Relaxed point defects in MnCo4Ge6 (I-42m)

Each is one defect in a periodic cell, named by the atoms that it adds and removes. Nearby atoms may have rearranged, and its site needn't be the most stable one. Unless it was free, the lattice is the bulk crystal's, which may come from another functional.

Sn in place of one Mn atom (Co24Ge36Mn5Sn, net moment 25.1 μB), relaxed in r2SCAN:
66
Lattice="-6.0773 0 8.5838 -6.0773 0 -8.5838 3.0386 -9.1159 4.2919" pbc="T T T"
Ge -5.08 -0.997 -6.005
Co -4.987 -4.97 -4.971
Co -7.189 -1.115 -4.919
Ge -6.073 -3.036 -4.261
Mn -3.036 -3.007 -4.289
Co -4.948 -1.12 -3.592
Ge -5.1 -5.139 -2.51
Ge -7.058 -0.991 -2.478
Ge -8.107 -4.036 -1.79
Ge -2.057 -3.995 -1.783
Ge -3.984 -2.081 -1.776
Ge -4.031 -8.113 -1.717
Co -4.166 -4.184 -0.67
Co -8.024 -1.961 -0.657
Co -1.921 -7.991 -0.625
Co -1.847 -1.851 -0.643
Ge -6.073 -9.114 0.003
Mn -6.074 -6.083 0.001
Ge -3.043 -6.075 0.026
Ge -6.074 -3.061 0.002
Mn -6.075 -0.004 0
Co -10.3 -1.852 0.647
Co -4.162 -7.998 0.703
Co -7.982 -4.185 0.673
Co -1.958 -4.117 0.666
Co -4.125 -1.961 0.659
Ge -2.051 -8.123 1.808
Ge -10.092 -3.995 1.786
Ge -4.042 -4.037 1.792
Ge -8.164 -2.082 1.78
Ge -2.05 -2.039 1.819
Ge -5.127 -7.054 2.525
Ge 0.995 -7.05 2.468
Ge -7.047 -5.138 2.513
Ge -1.008 -5.053 2.5
Ge -5.089 -0.989 2.48
Co -1.086 -7.153 3.62
Co -4.952 -4.95 3.638
Co -7.2 -1.12 3.595
Co -7.26 -7.257 3.662
Sn -9.112 -9.113 4.293
Ge -5.947 -9.114 4.308
Ge -0.123 -9.114 4.279
Ge -3.034 -6.066 4.294
Ge -9.112 -5.935 4.293
Ge -6.073 -3.035 4.265
Mn -3.035 -3.035 4.292
Co 1.193 -7.259 4.924
Co -1.118 -4.949 4.949
Co -4.959 -1.112 4.923
Co -4.981 -7.155 4.966
Co -7.163 -4.967 4.972
Ge -7.069 -0.996 6.008
Ge -0.939 -7.054 6.061
Ge -7.061 -7.046 6.119
Ge -5.064 -5.055 6.086
Ge -4.015 -8.125 6.777
Ge -4.021 -2.039 6.767
Co -1.905 -7.996 7.884
Co -4.113 -4.117 7.919
Ge -6.073 -9.113 8.583
Mn -6.074 -6.103 8.587
Ge -3.027 -6.075 8.559
Ge -6.074 -3.165 8.585
Co -4.147 -7.993 9.211
Ge -2.037 -8.11 10.304

Sn in place of one Co atom (Co23Ge36Mn6Sn, net moment 28.9 μB), relaxed in r2SCAN:
66
Lattice="-6.0773 0 8.5838 -6.0773 0 -8.5838 3.0386 -9.1159 4.2919" pbc="T T T"
Ge -5.119 -0.892 -6.123
Co -7.249 -1.162 -5.056
Co -4.943 -4.944 -4.93
Ge -6.182 -3.071 -4.323
Ge -3.077 -0.405 -4.289
Mn -2.919 -3.197 -4.024
Co -5.104 -1.109 -3.674
Ge -5.054 -5.05 -2.519
Ge -7.157 -1.046 -2.55
Ge -4.051 -8.139 -1.807
Ge -1.935 -4.19 -1.78
Ge -7.999 -4.088 -1.828
Ge -4.138 -1.98 -1.814
Co -4.078 -4.07 -0.727
Co -8.048 -1.993 -0.709
Co -1.994 -2.034 -0.734
Sn -0.66 -6.75 -0.105
Ge -9.099 -0.015 -0.089
Mn -6.284 -6.186 -0.034
Ge -3.424 -6.099 0.023
Ge -6.077 -3.082 -0.012
Mn -6.126 -0.031 -0.028
Ge -3.019 -0.046 0.017
Mn -0.037 -0.026 0.016
Co -4.226 -8.098 0.625
Co -1.83 -4.348 0.595
Co -10.223 -1.895 0.643
Co -4.19 -1.926 0.616
Co -7.978 -4.166 0.654
Ge -3.953 -4.026 1.743
Ge -2.068 -2.178 1.709
Ge -8.033 -1.984 1.716
Ge -2.15 -8.175 1.81
Ge -9.797 -3.651 2.21
Ge -5.168 -7.083 2.446
Ge -7.026 -5.159 2.454
Ge -5.074 -1.009 2.45
Ge 0.905 -7.12 2.593
Ge -1.036 -5.183 2.584
Co -7.295 -7.274 3.535
Co -4.929 -4.973 3.558
Co -7.121 -1.079 3.577
Co -1.211 -7.297 3.681
Ge -9.137 -6.104 4.242
Ge -6.092 -3.095 4.226
Ge -3.112 -0.071 4.242
Ge -3.089 -6.138 4.283
Mn -3.089 -3.112 4.295
Co -5.124 -7.134 4.933
Co -7.108 -5.122 4.936
Co -5.004 -1.163 4.895
Co 1.029 -7.166 4.978
Co -1.067 -5.072 4.951
Ge -7.33 -7.355 5.953
Ge -7.115 -1.001 6.034
Ge -1.079 -7.17 6.078
Ge -5.036 -5.05 6.055
Ge -4.05 -1.975 6.722
Ge -4.169 -8.076 6.762
Co -3.977 -3.996 7.734
Co -2.087 -8.067 7.902
Ge -3.034 -6.051 8.536
Ge -6.043 -2.961 8.529
Co -4.381 -7.952 9.189
Mn -5.118 -5.088 9.54
Ge -2.225 -8.19 10.312

Sn in place of one Ge atom (Co24Ge35Mn6Sn, net moment 30.4 μB), relaxed in r2SCAN:
66
Lattice="-6.0773 0 8.5838 -6.0773 0 -8.5838 3.0386 -9.1159 4.2919" pbc="T T T"
Ge -5.094 -1.01 -6.095
Co -5.006 -5.009 -4.955
Co -7.195 -1.129 -4.96
Ge -3.03 -6.069 -4.275
Ge -6.082 -3.051 -4.282
Mn -3.049 -3.055 -4.306
Co -4.949 -1.165 -3.671
Ge -5.107 -5.105 -2.499
Ge -7.076 -0.998 -2.524
Ge -4.006 -8.162 -1.799
Ge -8.159 -4 -1.777
Ge -2.057 -4.013 -1.799
Ge -4.028 -2.057 -1.799
Co -1.914 -8.009 -0.713
Co -4.159 -4.146 -0.669
Co -8.007 -1.914 -0.661
Co -1.94 -1.918 -0.664
Ge -3.06 -6.082 -0.059
Mn -6.081 -6.066 0.017
Ge -6.087 -3.044 -0.005
Ge -0.015 -3.034 -0.008
Mn -12.136 -0.003 -0.009
Mn -6.139 -0.068 0.079
Co -4.196 -8 0.62
Co -1.941 -4.154 0.652
Co -8.03 -4.139 0.668
Co -10.227 -1.944 0.658
Co -4.159 -1.923 0.664
Sn -1.996 -8.08 1.846
Ge -10.137 -4.048 1.789
Ge -4.037 -4.039 1.78
Ge -2.057 -2.059 1.785
Ge -8.134 -2.05 1.788
Ge -5.083 -7.07 2.489
Ge 1.047 -7.089 2.511
Ge -7.08 -5.072 2.503
Ge -1.008 -5.042 2.508
Ge -5.082 -0.979 2.51
Co -7.171 -7.172 3.622
Co -4.969 -4.98 3.624
Co -7.185 -1.121 3.621
Co -0.988 -7.067 3.738
Ge -9.109 -0.024 4.235
Ge -6.091 -9.115 4.287
Ge -0.001 -9.104 4.327
Ge -3.025 -6.072 4.326
Ge -6.067 -3.04 4.287
Mn -3.056 -3.038 4.289
Ge -3.048 -0.027 4.284
Co -4.941 -7.204 4.945
Co -7.196 -4.948 4.945
Co 1.175 -7.216 4.967
Co -1.144 -4.91 4.981
Co -4.982 -1.104 4.962
Ge -7.041 -7.054 6.064
Ge -0.931 -7.018 6.13
Ge -5.102 -5.098 6.075
Ge -7.083 -0.99 6.078
Ge -4.002 -8.123 6.795
Ge -4.04 -2.05 6.799
Co -1.912 -7.992 7.93
Co -4.176 -4.163 7.923
Mn -6.068 -6.072 8.575
Ge -3.043 -6.076 8.583
Co -4.138 -8.019 9.239
Ge -2.034 -8.115 10.37

Si in place of one Mn atom (Co24Ge36Mn5Si, net moment 25.3 μB), relaxed in r2SCAN:
66
Lattice="-6.0773 0 8.5838 -6.0773 0 -8.5838 3.0386 -9.1159 4.2919" pbc="T T T"
Ge -5.172 -0.916 -6.285
Co -5 -4.966 -4.958
Co -7.174 -1.107 -4.985
Si -3.04 -8.51 -4.266
Ge -6.075 -3.026 -4.319
Mn -3.037 -2.958 -4.289
Co -4.964 -1.116 -3.646
Ge -5.104 -5.089 -2.495
Ge -7.039 -0.986 -2.502
Ge -4.059 -8.128 -1.769
Ge -2.024 -4.071 -1.794
Ge -8.145 -4.025 -1.795
Ge -4.063 -2.057 -1.807
Co -1.934 -8.031 -0.668
Co -4.117 -4.144 -0.669
Co -2.017 -2.028 -0.668
Co -7.962 -1.933 -0.669
Mn -6.073 -6.085 0.002
Ge -3.034 -6.099 0.005
Ge -6.071 -3.074 0.001
Ge -9.068 -0.03 0.009
Mn -6.074 -0.005 0.002
Ge -3.074 -0.026 -0.006
Co -4.161 -8.009 0.672
Co -1.903 -4.196 0.658
Co -8.026 -4.145 0.671
Co -10.117 -2.038 0.668
Co -4.18 -1.929 0.67
Ge -2.054 -8.148 1.799
Ge -10.119 -4.072 1.797
Ge -3.997 -4.023 1.796
Ge -8.079 -2.06 1.811
Ge -2.054 -2.073 1.776
Ge -5.113 -7.064 2.511
Ge 0.98 -7.074 2.488
Ge -7.042 -5.099 2.499
Ge -1 -5.101 2.506
Ge -5.104 -0.987 2.505
Co -1.1 -7.195 3.634
Co -4.952 -4.959 3.628
Co -7.181 -1.115 3.649
Co -7.247 -7.218 3.675
Ge -3.035 -6.082 4.293
Ge -9.112 -5.875 4.294
Ge -6.07 -3.03 4.319
Mn -3.032 -3.024 4.292
Ge -9.114 -0.027 4.289
Ge -3.035 -0.042 4.298
Co 1.167 -7.207 4.916
Co -4.974 -7.193 4.954
Co -7.142 -4.972 4.961
Co -1.113 -4.961 4.956
Co -4.968 -1.115 4.984
Ge -7.054 -7.077 6.1
Ge -0.965 -7.065 6.078
Ge -5.066 -5.101 6.08
Ge -6.994 -0.93 6.251
Ge -4.021 -8.144 6.791
Ge -4.011 -2.075 6.809
Co -1.912 -8.013 7.918
Co -4.161 -4.199 7.926
Mn -6.073 -6.094 8.585
Ge -3.033 -6.1 8.583
Ge -6.07 -3.038 8.583
Co -4.144 -8.027 9.253
Ge -2.032 -8.145 10.369

Si in place of one Co atom (Co23Ge36Mn6Si, net moment 29.6 μB), relaxed in r2SCAN:
66
Lattice="-6.0773 0 8.5838 -6.0773 0 -8.5838 3.0386 -9.1159 4.2919" pbc="T T T"
Ge -5.24 -1.04 -6.171
Co -4.965 -4.966 -4.964
Co -7.268 -1.196 -4.952
Ge -6.031 -3.016 -4.301
Co -5.005 -0.911 -3.721
Ge -5.086 -5.077 -2.526
Ge -7.1 -1.027 -2.504
Ge -4.057 -8.282 -1.872
Ge -2.072 -4.051 -1.793
Ge -8.145 -4.026 -1.788
Ge -4.066 -1.965 -1.835
Co -4.186 -4.052 -0.714
Co -8.035 -1.928 -0.667
Co -1.966 -1.941 -0.678
Si -1.772 -7.849 -0.467
Ge -6.05 -9.083 -0.004
Mn -6.163 -5.992 -0.043
Ge -6.11 -3.001 -0.009
Ge -0.02 -3.028 -0.02
Ge -3.282 -5.942 0.144
Mn -6.164 -0.082 0.124
Co -3.947 -8.049 0.574
Co -1.932 -4.173 0.64
Co -8.022 -4.148 0.648
Co -10.243 -1.921 0.646
Co -4.189 -1.885 0.643
Ge -10.125 -4.025 1.769
Ge -4.068 -3.966 1.792
Ge -8.15 -2.059 1.789
Ge -2.113 -2.116 1.785
Ge -2.196 -8.27 2.174
Ge -5.016 -7.124 2.459
Ge 1.007 -7.079 2.494
Ge -7.071 -5.072 2.479
Ge -0.988 -5.09 2.492
Ge -5.067 -0.934 2.502
Co -7.126 -7.164 3.589
Co -4.975 -5.026 3.59
Co -7.145 -1.185 3.619
Co -1.038 -7.129 3.682
Mn -9.054 -9.062 4.279
Ge -6.07 -9.113 4.282
Ge 0.037 -9.107 4.314
Ge -9.093 -6.074 4.269
Ge -3.013 -6.047 4.311
Mn -9.075 -3.118 4.267
Ge -6.006 -3.064 4.276
Mn -3.035 -3.05 4.303
Ge -8.981 -0.209 4.457
Co 1.17 -7.191 4.949
Co -7.197 -4.943 4.941
Co -4.948 -1.104 4.945
Co -4.903 -7.223 4.952
Co -1.115 -4.91 4.95
Ge -6.994 -7.026 6
Ge -0.936 -7.026 6.089
Ge -5.083 -5.096 6.055
Ge -7.001 -1.024 6.116
Ge -4.011 -8.162 6.822
Ge -4.041 -2.049 6.789
Co -1.874 -7.959 7.933
Co -4.175 -4.155 7.907
Ge -3.055 -6.074 8.571
Mn -6.008 -6.007 8.616
Co -4.116 -8.027 9.248
Ge -2.007 -8.108 10.353

Si in place of one Ge atom (Co24Ge35Mn6Si, net moment 30.3 μB), relaxed in r2SCAN:
66
Lattice="-6.0773 0 8.5838 -6.0773 0 -8.5838 3.0386 -9.1159 4.2919" pbc="T T T"
Ge -5.088 -0.992 -6.082
Co -7.183 -1.112 -4.953
Co -4.92 -4.976 -4.944
Mn -3.039 -9.074 -4.292
Si -3.039 -6.078 -4.292
Mn -3.039 -3.081 -4.292
Ge -6.064 -3.045 -4.289
Ge -3.039 -0.006 -4.292
Co -4.964 -1.115 -3.626
Ge -5.052 -5.095 -2.512
Ge -7.062 -0.984 -2.5
Ge -4.022 -8.125 -1.783
Ge -8.124 -4.024 -1.794
Ge -2.055 -4.032 -1.783
Ge -4.025 -2.05 -1.788
Co -1.93 -8.008 -0.656
Co -4.148 -4.148 -0.656
Co -8.007 -1.922 -0.664
Co -1.929 -1.929 -0.663
Mn -6.077 -6.063 0
Ge -3.038 -6.077 0.014
Mn 0 -6.092 0
Ge -6.077 -3.034 0
Ge 0 -3.032 0
Co -4.156 -8.001 0.669
Co -1.922 -4.151 0.67
Co -8.006 -4.148 0.656
Co -10.226 -1.929 0.663
Co -4.148 -1.922 0.664
Ge -2.047 -8.128 1.794
Ge -10.1 -4.032 1.783
Ge -4.031 -4.024 1.794
Ge -2.051 -2.051 1.793
Ge -8.13 -2.05 1.788
Ge -5.107 -7.061 2.506
Ge 1.026 -7.061 2.512
Ge -7.103 -5.095 2.512
Ge -0.97 -5.092 2.506
Ge -5.092 -0.984 2.5
Co -7.235 -7.18 3.64
Co -1.098 -7.186 3.631
Co -4.979 -4.968 3.631
Co -7.191 -1.115 3.626
Ge -6.09 -9.11 4.291
Mn -3.039 -9.111 4.292
Ge 0.013 -9.11 4.292
Ge -3.039 -6.077 4.292
Ge -6.091 -3.045 4.289
Mn -3.039 -3.042 4.292
Ge -3.039 -0.006 4.292
Co 1.158 -7.18 4.944
Co -7.235 -4.976 4.944
Co -4.98 -7.186 4.953
Co -1.098 -4.968 4.952
Co -4.972 -1.112 4.953
Ge -7.103 -7.061 6.072
Ge -0.971 -7.061 6.078
Ge -5.107 -5.092 6.078
Ge -7.067 -0.992 6.082
Ge -4.03 -8.128 6.79
Ge -4.026 -2.051 6.791
Co -1.921 -8.001 7.915
Co -4.155 -4.151 7.914
Ge -3.04 -6.077 8.57
Co -4.147 -8.008 9.24
Ge -2.055 -8.125 10.367

Al in place of one Mn atom (AlCo24Ge36Mn5, net moment 25.3 μB), relaxed in r2SCAN:
66
Lattice="-6.0773 0 8.5838 -6.0773 0 -8.5838 3.0386 -9.1159 4.2919" pbc="T T T"
Ge -5.108 -0.968 -6.052
Co -4.981 -4.979 -4.965
Co -7.193 -1.118 -4.922
Ge -6.068 -3.039 -4.268
Co -4.957 -1.113 -3.606
Ge -5.095 -5.139 -2.511
Ge -7.064 -0.992 -2.479
Ge -4.001 -8.145 -1.765
Ge -8.112 -4.033 -1.784
Ge -2.05 -3.993 -1.786
Ge -3.984 -2.069 -1.783
Co -4.164 -4.176 -0.673
Co -8.028 -1.951 -0.651
Co -1.918 -7.99 -0.628
Co -1.848 -1.85 -0.643
Ge -6.074 -9.107 0.001
Mn -6.072 -6.08 0.001
Ge -3.042 -6.073 0.013
Ge -6.074 -3.051 0.002
Mn -6.074 -0.002 0.001
Co -10.301 -1.849 0.646
Co -4.153 -8.002 0.689
Co -7.984 -4.176 0.675
Co -1.947 -4.116 0.661
Co -4.121 -1.95 0.654
Ge -2.047 -8.12 1.808
Ge -10.098 -3.992 1.789
Ge -4.035 -4.033 1.787
Ge -8.165 -2.069 1.786
Ge -2.042 -2.033 1.808
Ge -5.126 -7.062 2.518
Ge 1.002 -7.061 2.477
Ge -7.052 -5.139 2.513
Ge -1.003 -5.059 2.501
Ge -5.085 -0.99 2.482
Co -1.081 -7.161 3.627
Co -4.951 -4.952 3.634
Co -7.192 -1.114 3.608
Co -7.261 -7.26 3.661
Al -9.111 -9.113 4.294
Ge -6.02 -9.113 4.306
Ge -0.051 -9.114 4.28
Ge -3.034 -6.074 4.294
Ge -9.112 -6.011 4.293
Mn -9.112 -3.031 4.293
Ge -6.079 -3.039 4.272
Mn -3.035 -3.032 4.294
Ge -9.112 -0.005 4.292
Co 1.195 -7.263 4.925
Co -4.957 -1.116 4.926
Co -4.987 -7.161 4.96
Co -7.167 -4.978 4.967
Co -1.12 -4.951 4.952
Ge -7.068 -7.059 6.109
Ge -0.941 -7.062 6.068
Ge -5.067 -5.059 6.085
Ge -7.04 -0.967 6.056
Ge -4.021 -8.122 6.778
Ge -4.03 -2.032 6.779
Co -1.915 -8.001 7.897
Co -4.123 -4.115 7.925
Mn -6.073 -6.079 8.586
Ge -3.028 -6.073 8.573
Ge -6.074 -3.088 8.585
Co -4.15 -7.992 9.215
Ge -2.067 -8.142 10.352

Al in place of one Co atom (AlCo23Ge36Mn6, net moment 29.6 μB), relaxed in r2SCAN:
66
Lattice="-6.0773 0 8.5838 -6.0773 0 -8.5838 3.0386 -9.1159 4.2919" pbc="T T T"
Ge -5.235 -1.041 -6.16
Co -4.947 -4.96 -4.973
Co -7.269 -1.196 -4.955
Ge -6.043 -3.032 -4.309
Co -5.005 -0.994 -3.689
Ge -5.07 -5.068 -2.522
Ge -7.112 -1.038 -2.507
Ge -4.094 -8.267 -1.86
Ge -2.062 -4.059 -1.794
Ge -8.099 -4.043 -1.792
Ge -4.058 -1.985 -1.821
Co -4.181 -4.052 -0.704
Co -8.049 -1.945 -0.669
Co -1.958 -1.949 -0.675
Al -1.827 -7.89 -0.494
Ge -6.071 -9.099 0
Mn -6.159 -6.034 -0.03
Ge -6.101 -2.99 -0.003
Ge -2.994 0.001 0.018
Mn -6.161 -0.067 0.106
Ge -3.326 -5.951 0.157
Co -4.04 -8.043 0.609
Co -7.991 -4.157 0.648
Co -1.903 -4.206 0.626
Co -10.246 -1.906 0.647
Co -4.181 -1.882 0.648
Ge -10.094 -4.008 1.771
Ge -4.044 -3.963 1.791
Ge -8.147 -2.061 1.785
Ge -2.095 -2.134 1.777
Ge -2.215 -8.29 2.141
Ge -5.047 -7.104 2.478
Ge 0.976 -7.073 2.49
Ge -7.046 -5.075 2.482
Ge -0.97 -5.13 2.48
Ge -5.072 -0.934 2.495
Co -7.148 -7.167 3.602
Co -4.951 -4.999 3.6
Co -7.14 -1.171 3.611
Co -1.068 -7.168 3.679
Ge -6.07 -9.106 4.296
Mn -9.055 -9.044 4.3
Ge -9.094 -6.076 4.274
Ge -3.007 -6.053 4.3
Mn -9.08 -3.114 4.274
Ge -6.009 -3.051 4.272
Mn -3.03 -3.058 4.306
Ge -8.996 -0.248 4.456
Co -4.905 -7.207 4.941
Co 1.142 -7.175 4.949
Co -7.189 -4.927 4.926
Co -1.087 -4.943 4.946
Co -4.959 -1.098 4.947
Ge -6.962 -6.974 6.025
Ge -5.051 -5.057 6.033
Ge -0.961 -7.049 6.088
Ge -7.013 -1.011 6.114
Ge -4.034 -8.151 6.816
Ge -4.042 -2.019 6.785
Co -1.9 -7.968 7.933
Co -4.127 -4.117 7.895
Ge -3.038 -6.066 8.573
Mn -5.9 -5.915 8.597
Ge -6.082 -3.017 8.56
Co -4.15 -8.007 9.238
Ge -2.042 -8.104 10.358

Al in place of one Ge atom (AlCo24Ge35Mn6, net moment 30.3 μB), relaxed in r2SCAN:
66
Lattice="-6.0773 0 8.5838 -6.0773 0 -8.5838 3.0386 -9.1159 4.2919" pbc="T T T"
Ge -5.081 -0.987 -6.083
Co -5.013 -4.96 -4.955
Co -7.186 -1.099 -4.961
Al -3.035 -6.075 -4.289
Ge -6.097 -3.031 -4.292
Co -4.969 -1.105 -3.631
Ge -5.037 -5.094 -2.537
Ge -7.061 -0.983 -2.499
Ge -4.024 -8.116 -1.808
Ge -8.124 -4.028 -1.783
Ge -2.042 -4.034 -1.807
Ge -4.03 -2.051 -1.796
Co -1.922 -8.004 -0.669
Co -4.145 -4.146 -0.669
Co -7.997 -1.929 -0.659
Co -1.934 -1.934 -0.667
Ge -6.072 -9.103 0.002
Ge -3.033 -6.075 -0.011
Mn -6.074 -6.047 0.003
Ge -6.075 -3.048 0.002
Ge 0.002 -3.036 0.002
Ge -9.094 -0.003 0.007
Ge -3.054 -0.003 -0.003
Co -4.137 -8.004 0.654
Co -8.008 -4.144 0.672
Co -1.93 -4.146 0.655
Co -10.214 -1.936 0.671
Co -4.15 -1.931 0.664
Ge -2.038 -8.117 1.783
Ge -10.111 -4.04 1.807
Ge -4.029 -4.032 1.785
Ge -8.119 -2.052 1.8
Ge -2.05 -2.047 1.788
Ge -5.066 -7.062 2.494
Ge 1.05 -7.059 2.539
Ge -7.117 -5.089 2.541
Ge -1.004 -5.089 2.493
Ge -5.084 -0.981 2.504
Co -7.135 -7.192 3.629
Co -1.107 -7.176 3.619
Co -4.96 -4.973 3.621
Co -7.179 -1.109 3.634
Mn -9.11 -9.084 4.292
Mn -3.032 -9.108 4.292
Ge -3.035 -6.076 4.294
Mn -9.115 -3.072 4.292
Ge -6.047 -3.031 4.295
Mn -3.037 -3.039 4.294
Ge -9.111 0 4.292
Co -4.954 -7.183 4.966
Co 1.074 -7.198 4.957
Co -7.141 -4.952 4.957
Co -1.116 -4.967 4.965
Co -4.963 -1.094 4.966
Ge -7.111 -7.055 6.046
Ge -0.996 -7.057 6.092
Ge -5.073 -5.094 6.093
Ge -7.066 -0.989 6.087
Ge -4.025 -8.123 6.802
Ge -4.022 -2.047 6.801
Co -1.926 -8.001 7.931
Co -4.146 -4.148 7.931
Mn -6.073 -6.105 8.586
Ge -3.037 -6.075 8.593
Co -4.141 -8.008 9.255
Ge -2.039 -8.11 10.394

Bi in place of one Mn atom (BiCo24Ge36Mn5, net moment 25.1 μB), relaxed in r2SCAN:
66
Lattice="-6.0773 0 8.5838 -6.0773 0 -8.5838 3.0386 -9.1159 4.2919" pbc="T T T"
Ge -5.032 -1.038 -6.023
Co -4.97 -4.935 -4.962
Co -7.172 -1.091 -4.958
Ge -6.09 -3.026 -4.286
Co -4.947 -1.122 -3.612
Ge -5.089 -5.067 -2.5
Ge -7.047 -0.98 -2.498
Ge -8.117 -4.031 -1.801
Ge -2.053 -4.041 -1.78
Ge -4.036 -2.065 -1.777
Ge -4.077 -8.068 -1.732
Co -1.938 -8.016 -0.665
Co -4.144 -4.157 -0.656
Co -1.951 -1.955 -0.661
Co -7.985 -1.944 -0.675
Mn -6.073 -6.078 0.001
Ge -3.037 -6.086 0.018
Ge -6.073 -3.058 0.002
Co -4.163 -7.994 0.68
Co -7.999 -4.159 0.659
Co -1.938 -4.166 0.674
Co -10.196 -1.953 0.663
Co -4.163 -1.942 0.677
Ge -2.064 -8.139 1.795
Ge -10.09 -4.039 1.783
Ge -4.026 -4.028 1.804
Ge -8.111 -2.065 1.78
Ge -2.06 -2.061 1.802
Ge -5.075 -7.05 2.512
Ge 0.978 -7.046 2.495
Ge -7.054 -5.07 2.503
Ge -0.984 -5.087 2.5
Ge -5.101 -0.979 2.499
Co -7.156 -7.152 3.631
Co -1.129 -7.176 3.619
Co -4.968 -4.961 3.635
Co -7.2 -1.121 3.614
Bi -9.112 -9.114 4.294
Ge -5.953 -9.114 4.293
Mn -3.037 -9.115 4.293
Ge -0.118 -9.114 4.293
Ge -3.035 -6.053 4.292
Ge -9.112 -5.951 4.293
Mn -9.111 -3.009 4.294
Ge -6.058 -3.026 4.287
Mn -3.034 -3.016 4.293
Ge -3.035 -0.013 4.294
Co -4.944 -7.173 4.967
Co 1.082 -7.148 4.956
Co -1.098 -4.964 4.951
Co -7.174 -4.939 4.965
Co -4.975 -1.092 4.961
Ge -7.115 -1.038 6.026
Ge -0.998 -7.052 6.075
Ge -7.05 -7.048 6.092
Ge -5.082 -5.085 6.086
Ge -4.008 -8.136 6.792
Ge -4.01 -2.06 6.784
Co -1.909 -7.995 7.907
Co -4.128 -4.164 7.913
Ge -6.074 -9.1 8.585
Mn -6.073 -6.12 8.585
Ge -3.033 -6.086 8.57
Ge -6.073 -3.162 8.586
Co -4.135 -8.015 9.252
Ge -1.996 -8.071 10.319

Bi in place of one Co atom (BiCo23Ge36Mn6, net moment 29.2 μB), relaxed in r2SCAN:
66
Lattice="-6.0773 0 8.5838 -6.0773 0 -8.5838 3.0386 -9.1159 4.2919" pbc="T T T"
Ge -5.105 -0.893 -6.117
Co -7.236 -1.147 -5.061
Co -4.956 -4.953 -4.937
Ge -6.178 -3.066 -4.32
Ge -3.041 -0.486 -4.265
Mn -2.936 -3.24 -3.976
Co -5.104 -1.09 -3.671
Ge -7.167 -1.055 -2.564
Ge -5.057 -5.05 -2.525
Ge -4.05 -8.125 -1.799
Ge -1.936 -4.19 -1.768
Ge -8.004 -4.093 -1.821
Ge -4.141 -1.955 -1.809
Co -4.093 -4.046 -0.742
Co -8.05 -1.99 -0.716
Co -1.988 -2.027 -0.732
Bi -0.645 -6.737 -0.142
Ge -9.1 -0.019 -0.114
Mn -6.324 -6.194 -0.025
Ge -6.088 -3.078 -0.02
Mn -6.128 -0.024 -0.014
Ge -3.016 -0.041 0.018
Mn -0.05 -0.045 0.003
Ge -3.504 -6.055 0.06
Co -4.207 -8.093 0.631
Co -1.865 -4.309 0.613
Co -10.218 -1.902 0.65
Co -4.192 -1.919 0.61
Co -7.993 -4.16 0.657
Ge -2.066 -2.159 1.711
Ge -8.015 -1.969 1.702
Ge -2.138 -8.161 1.81
Ge -3.976 -3.995 1.755
Ge -9.772 -3.623 2.26
Ge -5.16 -7.08 2.447
Ge -5.053 -1.008 2.448
Ge -7.027 -5.15 2.452
Ge 0.914 -7.135 2.594
Ge -1.053 -5.169 2.589
Co -7.289 -7.272 3.496
Co -4.931 -4.974 3.56
Co -7.093 -1.092 3.566
Co -1.208 -7.291 3.684
Ge -9.138 -6.106 4.22
Ge -6.097 -3.107 4.222
Ge -3.104 -0.065 4.244
Ge -3.091 -6.141 4.283
Mn -3.079 -3.118 4.307
Co -5.129 -7.143 4.934
Co -7.115 -5.138 4.943
Co -4.992 -1.173 4.889
Co 1.037 -7.17 4.981
Co -1.075 -5.062 4.954
Ge -7.376 -7.414 5.867
Ge -5.036 -5.052 6.046
Ge -7.091 -1.026 6.036
Ge -1.071 -7.162 6.077
Ge -4.051 -1.984 6.72
Ge -4.163 -8.086 6.761
Co -3.987 -4.002 7.73
Co -2.081 -8.069 7.894
Ge -3.042 -6.054 8.532
Ge -6.043 -2.962 8.531
Co -4.348 -7.99 9.201
Mn -5.091 -5.056 9.583
Ge -2.21 -8.197 10.296

Bi in place of one Ge atom (BiCo24Ge35Mn6, net moment 30.3 μB), relaxed in r2SCAN:
66
Lattice="-6.0773 0 8.5838 -6.0773 0 -8.5838 3.0386 -9.1159 4.2919" pbc="T T T"
Ge -5.105 -1.001 -6.096
Co -4.993 -5.004 -4.953
Co -7.201 -1.132 -4.961
Ge -3.017 -6.056 -4.261
Ge -6.074 -3.049 -4.286
Co -4.934 -1.182 -3.677
Ge -7.137 -1.049 -2.56
Ge -5.1 -5.098 -2.497
Ge -3.99 -8.164 -1.794
Ge -8.152 -4.014 -1.772
Ge -2.04 -4.01 -1.798
Ge -4.013 -2.069 -1.802
Co -1.9 -7.998 -0.706
Co -4.153 -4.134 -0.671
Co -8.032 -1.934 -0.665
Co -1.935 -1.915 -0.663
Ge -3.072 -6.069 -0.087
Mn -6.076 -6.056 0.016
Ge -6.086 -3.049 -0.004
Ge -0.013 -3.033 -0.005
Mn -12.136 -0.004 -0.014
Mn -6.245 -0.167 0.14
Co -4.218 -7.983 0.619
Co -1.931 -4.16 0.649
Co -8.013 -4.154 0.67
Co -10.241 -1.931 0.66
Co -4.164 -1.907 0.655
Ge -10.125 -4.04 1.788
Ge -4.024 -4.028 1.779
Ge -8.145 -2.066 1.786
Ge -2.062 -2.064 1.784
Bi -2.026 -8.112 1.899
Ge -5.105 -7.051 2.493
Ge 1.101 -7.08 2.517
Ge -7.067 -5.074 2.511
Ge -0.984 -5.004 2.509
Ge -5.072 -0.964 2.508
Co -7.176 -7.176 3.634
Co -4.951 -4.964 3.628
Co -7.178 -1.126 3.604
Co -0.933 -7.024 3.742
Ge -9.094 -0.04 4.196
Ge -6.098 -9.114 4.29
Mn -9.117 -3.061 4.276
Ge -6.06 -3.034 4.28
Mn -3.058 -3.031 4.294
Ge -3.051 -0.024 4.274
Ge 0.03 -9.098 4.358
Ge -3.014 -6.048 4.355
Co -4.927 -7.202 4.94
Co -7.181 -4.944 4.949
Co 1.2 -7.213 4.975
Co -1.135 -4.898 4.985
Co -4.992 -1.09 4.961
Ge -7.022 -7.048 6.069
Ge -0.912 -7.007 6.133
Ge -5.09 -5.085 6.074
Ge -7.094 -0.989 6.072
Ge -3.985 -8.109 6.795
Ge -4.066 -2.04 6.8
Co -1.9 -7.978 7.929
Co -4.161 -4.149 7.924
Mn -6.046 -6.063 8.574
Ge -3.041 -6.074 8.587
Co -4.131 -8.024 9.234
Ge -2.026 -8.11 10.372
